Relaxed structures: F-43m NdPdBi(100) on I-4 BAsO4(100)

4 cells of NdPdBi(100) on 3 of BAsO4(100), with [010] along [001]; the film is strained by +0.1% and −1.8% in the plane and +0.9% along its normal. The learned potential PET-MAD placed the film on the substrate, for up to three pairs of terminations. DFT then relaxed up to 6 Å on each side of the interface, with the rest of the substrate held and the rest of the film rigid, and the same atoms of each slab alone.

The interface (27 As, 27 B, 28 Bi, 28 Nd, 108 O and 28 Pd atoms), relaxed in r2SCAN+rVV10:
246
Lattice="0 6.8046 0 -13.3417 0 0 0 0 60.48" pbc="T T F"
O -10.385 4.058 7.817
O -5.937 4.058 7.817
O -1.49 4.058 7.817
O -12.418 5.933 8.509
O -7.971 5.933 8.509
O -3.524 5.933 8.509
As -11.061 4.945 8.956
As -6.614 4.945 8.956
As -2.167 4.945 8.956
B -13.204 6.535 9.452
B -8.757 6.535 9.452
B -4.31 6.535 9.452
O -10.047 6.198 9.701
O -5.6 6.198 9.701
O -1.152 6.198 9.701
O -12.642 0.785 10.161
O -8.195 0.785 10.161
O -3.748 0.785 10.161
O -11.795 4.258 10.356
O -7.348 4.258 10.356
O -2.9 4.258 10.356
O -10.142 2.603 10.637
O -5.695 2.603 10.637
O -1.248 2.603 10.637
B -11.128 3.441 11.34
B -6.681 3.441 11.34
B -2.234 3.441 11.34
As -8.924 1.728 11.388
As -4.477 1.728 11.388
As -0.03 1.728 11.388
O -12.133 2.638 12.071
O -7.686 2.638 12.071
O -3.239 2.638 12.071
O -10.395 4.206 12.364
O -5.947 4.206 12.364
O -1.5 4.206 12.364
O -9.627 0.8 12.606
O -5.18 0.8 12.606
O -0.732 0.8 12.606
O -12.349 6.006 12.872
O -7.902 6.006 12.872
O -3.455 6.006 12.872
B -8.895 0 13.598
B -4.447 0 13.598
B 0 0 13.598
As -11.118 5.103 13.598
As -6.671 5.103 13.598
As -2.224 5.103 13.598
O -9.886 6.006 14.332
O -5.439 6.006 14.332
O -0.992 6.006 14.332
O -12.608 0.798 14.59
O -8.161 0.798 14.59
O -3.714 0.798 14.59
O -11.852 4.2 14.83
O -7.404 4.2 14.83
O -2.957 4.2 14.83
O -10.126 2.604 15.088
O -5.679 2.604 15.088
O -1.232 2.604 15.088
As -8.895 1.701 15.822
As -4.447 1.701 15.822
As 0 1.701 15.822
B -11.118 3.402 15.822
B -6.671 3.402 15.822
B -2.224 3.402 15.822
O -12.11 2.604 16.555
O -7.663 2.604 16.555
O -3.216 2.604 16.555
O -10.384 4.2 16.814
O -5.937 4.2 16.814
O -1.49 4.2 16.814
O -9.628 0.798 17.053
O -5.181 0.798 17.053
O -0.734 0.798 17.053
O -12.35 6.006 17.312
O -7.902 6.006 17.312
O -3.455 6.006 17.312
B -8.895 0 18.046
B -4.447 0 18.046
B 0 0 18.046
As -11.118 5.103 18.046
As -6.671 5.103 18.046
As -2.224 5.103 18.046
O -9.886 6.006 18.779
O -5.439 6.006 18.779
O -0.992 6.006 18.779
O -12.608 0.798 19.037
O -8.161 0.798 19.037
O -3.714 0.798 19.037
O -11.852 4.2 19.277
O -7.404 4.2 19.277
O -2.957 4.2 19.277
O -10.126 2.604 19.535
O -5.679 2.604 19.535
O -1.232 2.604 19.535
As -8.895 1.701 20.269
As -4.447 1.701 20.269
As 0 1.701 20.269
B -11.118 3.402 20.269
B -6.671 3.402 20.269
B -2.224 3.402 20.269
O -12.11 2.604 21.003
O -7.663 2.604 21.003
O -3.216 2.604 21.003
O -10.384 4.2 21.261
O -5.937 4.2 21.261
O -1.49 4.2 21.261
O -9.628 0.798 21.501
O -5.181 0.798 21.501
O -0.734 0.798 21.501
O -12.35 6.006 21.759
O -7.902 6.006 21.759
O -3.455 6.006 21.759
B -8.905 0 22.495
As -11.125 5.086 22.521
As -6.676 5.109 22.48
As -2.22 5.109 22.484
B -13.336 6.8 22.478
B -4.45 6.795 22.473
O -9.888 6.007 23.213
O -5.439 6.006 23.212
O -0.996 6.007 23.215
O -12.612 0.814 23.445
O -8.177 0.811 23.479
O -3.702 0.799 23.451
O -7.407 4.218 23.708
O -2.961 4.227 23.72
O -11.814 4.251 23.81
O -5.66 2.654 23.861
O -1.214 2.675 24.008
O -10.076 2.69 24.111
As -4.442 1.772 24.597
As -13.313 1.737 24.661
As -8.867 1.714 24.73
B -6.65 3.413 24.667
B -2.236 3.44 24.734
B -11.099 3.466 24.908
O -7.585 2.577 25.412
O -3.24 2.604 25.418
O -12.111 2.547 25.455
O -5.894 4.178 25.648
O -0.719 0.781 25.848
O -5.248 0.88 25.819
O -1.607 4.233 25.776
O -9.484 0.787 26.005
O -10.556 4.161 25.995
O -3.375 6.288 26.105
O -7.801 5.919 26.185
O -12.252 6.09 26.461
B -4.648 6.623 26.457
B -0.126 6.561 26.598
B -8.82 6.65 26.829
As -6.659 4.909 26.992
As -2.379 5.136 26.998
O -5.373 5.988 27.425
As -11.395 4.72 27.523
O -1.056 6.078 27.535
O -12.648 3.633 27.961
O -9.167 6.487 28.073
O -7.035 3.912 28.225
O -3.12 4.599 28.352
Pd -1.507 1.083 29.174
Pd -7.963 1.381 29.24
Nd -12.989 3.022 30.173
Nd -9.774 6.229 30.303
Nd -6.305 3.14 30.484
Nd -3.153 6.061 30.493
Bi -9.733 2.943 30.642
Bi -3.04 2.729 30.691
Bi -13.028 6.331 30.656
Bi -6.392 6.45 30.704
Pd -11.38 1.229 32.22
Pd -1.359 4.548 32.229
Pd -8.072 4.656 32.269
Pd -4.705 1.181 32.351
Bi -13.031 2.898 33.932
Bi -9.743 6.327 33.949
Nd -9.714 2.913 33.971
Bi -6.375 2.919 33.973
Nd -3.021 2.897 34.004
Nd -13.056 6.306 33.964
Nd -6.402 6.309 34.013
Bi -3.042 6.278 33.972
Pd -8.049 1.204 35.684
Pd -1.378 1.204 35.684
Pd -11.384 4.606 35.684
Pd -4.713 4.606 35.684
Nd -13.052 2.905 37.399
Bi -9.717 2.905 37.399
Nd -6.381 2.905 37.399
Bi -3.046 2.905 37.399
Bi -13.052 6.307 37.399
Nd -9.717 6.307 37.399
Bi -6.381 6.307 37.399
Nd -3.046 6.307 37.399
Pd -11.384 1.204 39.113
Pd -4.713 1.204 39.113
Pd -8.049 4.606 39.113
Pd -1.378 4.606 39.113
Bi -13.052 2.905 40.827
Nd -9.717 2.905 40.827
Bi -6.381 2.905 40.827
Nd -3.046 2.905 40.827
Nd -13.052 6.307 40.827
Bi -9.717 6.307 40.827
Nd -6.381 6.307 40.827
Bi -3.046 6.307 40.827
Pd -8.049 1.204 42.542
Pd -1.378 1.204 42.542
Pd -11.384 4.606 42.542
Pd -4.713 4.606 42.542
Nd -13.052 2.905 44.256
Bi -9.717 2.905 44.256
Nd -6.381 2.905 44.256
Bi -3.046 2.905 44.256
Bi -13.052 6.307 44.256
Nd -9.717 6.307 44.256
Bi -6.381 6.307 44.256
Nd -3.046 6.307 44.256
Pd -11.384 1.204 45.971
Pd -4.713 1.204 45.971
Pd -8.049 4.606 45.971
Pd -1.378 4.606 45.971
Bi -13.05 2.907 47.702
Nd -9.715 2.905 47.721
Bi -6.379 2.907 47.702
Nd -3.044 2.905 47.721
Nd -13.049 6.309 47.719
Bi -9.712 6.306 47.703
Nd -6.378 6.309 47.719
Bi -3.042 6.306 47.703
Pd -8.047 1.207 49.423
Pd -1.376 1.207 49.423
Pd -11.381 4.607 49.421
Pd -4.71 4.607 49.421
Nd -13.068 2.931 51.163
Nd -6.397 2.931 51.163
Bi -9.673 2.953 51.201
Bi -3.002 2.953 51.201
Bi -13.088 6.264 51.2
Nd -9.695 6.291 51.164
Bi -6.417 6.264 51.2
Nd -3.024 6.291 51.164
Pd -11.384 1.212 52.541
Pd -4.713 1.212 52.541

The strained slab of F-43m NdPdBi(100) alone (28 Bi, 28 Nd and 28 Pd atoms), relaxed in r2SCAN+rVV10:
84
Lattice="0 6.8046 0 -13.3417 0 0 0 0 38.4" pbc="T T F"
Pd -8.078 1.142 7.664
Pd -1.407 1.141 7.664
Bi -9.799 2.902 8.888
Bi -3.128 2.902 8.888
Bi -13.028 6.186 8.888
Bi -6.357 6.186 8.888
Nd -13.042 2.888 8.991
Nd -6.371 2.888 8.991
Nd -9.785 6.2 8.991
Nd -3.114 6.2 8.991
Pd -11.413 1.142 10.669
Pd -4.742 1.142 10.669
Pd -8.078 4.544 10.674
Pd -1.407 4.544 10.674
Nd -9.739 2.835 12.347
Nd -3.068 2.835 12.347
Nd -13.086 6.251 12.347
Nd -6.415 6.251 12.347
Bi -13.075 2.846 12.36
Bi -6.405 2.846 12.36
Bi -9.75 6.24 12.36
Bi -3.079 6.24 12.36
Pd -8.077 1.141 14.056
Pd -1.406 1.141 14.056
Pd -11.412 4.543 14.056
Pd -4.742 4.543 14.056
Nd -13.08 2.842 15.77
Bi -9.745 2.842 15.77
Nd -6.409 2.842 15.77
Bi -3.074 2.842 15.77
Bi -13.08 6.244 15.77
Nd -9.745 6.244 15.77
Bi -6.409 6.244 15.77
Nd -3.074 6.244 15.77
Pd -11.412 1.141 17.485
Pd -4.742 1.141 17.485
Pd -8.077 4.543 17.485
Pd -1.406 4.543 17.485
Bi -13.08 2.842 19.199
Nd -9.745 2.842 19.199
Bi -6.409 2.842 19.199
Nd -3.074 2.842 19.199
Nd -13.08 6.244 19.199
Bi -9.745 6.244 19.199
Nd -6.409 6.244 19.199
Bi -3.074 6.244 19.199
Pd -8.077 1.141 20.913
Pd -1.406 1.141 20.913
Pd -11.412 4.543 20.913
Pd -4.742 4.543 20.913
Nd -13.08 2.842 22.628
Bi -9.745 2.842 22.628
Nd -6.409 2.842 22.628
Bi -3.074 2.842 22.628
Bi -13.08 6.244 22.628
Nd -9.745 6.244 22.628
Bi -6.409 6.244 22.628
Nd -3.074 6.244 22.628
Pd -11.412 1.141 24.342
Pd -4.742 1.141 24.342
Pd -8.077 4.543 24.342
Pd -1.406 4.543 24.342
Bi -13.078 2.844 26.073
Nd -9.743 2.842 26.093
Bi -6.407 2.844 26.073
Nd -3.072 2.842 26.093
Nd -13.077 6.246 26.09
Bi -9.741 6.243 26.075
Nd -6.406 6.246 26.09
Bi -3.07 6.243 26.075
Pd -8.075 1.144 27.795
Pd -1.404 1.144 27.795
Pd -11.409 4.544 27.793
Pd -4.738 4.544 27.793
Nd -13.096 2.868 29.534
Nd -6.425 2.868 29.534
Nd -9.723 6.228 29.535
Nd -3.053 6.228 29.535
Bi -9.701 2.89 29.572
Bi -3.03 2.89 29.572
Bi -13.116 6.202 29.571
Bi -6.445 6.202 29.571
Pd -11.412 1.149 30.913
Pd -4.742 1.149 30.913
